Relaxed structures from a DFT study of these cases:
- Ca2SnO4 (Pbca)
- Ruddlesden-Popper Ca2SnO4; stress-free
- perovskite CaSnO3; stress-free
- rock-salt CaO; stress-free

They can include metastable forms, forms that only their symmetry keeps from distorting, and reference structures, such as a clean host or a free molecule. Many lattices were held, and may come from another functional. Learned potentials proposed many of the starting structures, and made any amorphous part.

A crystal, started in the Ruddlesden–Popper n = 1 structure (Ca2SnO4), relaxed in PBEsol with the lattice free:
{"group": "Pbca", "cell": {"a": 5.592, "b": 5.772, "c": 11.658}, "sites": [["Ca", "8c", 0.0082, 0.0628, 0.6538], ["O", "8c", 0.0979, 0.0398, 0.1677], ["O", "8c", 0.1967, 0.2005, 0.4605], ["Sn", "4a", 0, 0, 0]]}

A crystal, started in the Ruddlesden–Popper n = 1 structure (Ca2SnO4), relaxed in r2SCAN+rVV10 with the lattice free:
{"group": "Pbca", "cell": {"a": 5.578, "b": 5.745, "c": 11.719}, "sites": [["Ca", "8c", 0.0075, 0.0605, 0.6536], ["O", "8c", 0.094, 0.0372, 0.1672], ["O", "8c", 0.1978, 0.2014, 0.4627], ["Sn", "4a", 0, 0, 0]]}

A crystal, started in the Ruddlesden–Popper n = 1 structure (Ca2SnO4), relaxed in LDA with the lattice free:
{"group": "Pbca", "cell": {"a": 5.522, "b": 5.714, "c": 11.544}, "sites": [["Ca", "8c", 0.0068, 0.064, 0.6542], ["O", "8c", 0.0992, 0.0402, 0.168], ["O", "8c", 0.1962, 0.2003, 0.4602], ["Sn", "4a", 0, 0, 0]]}
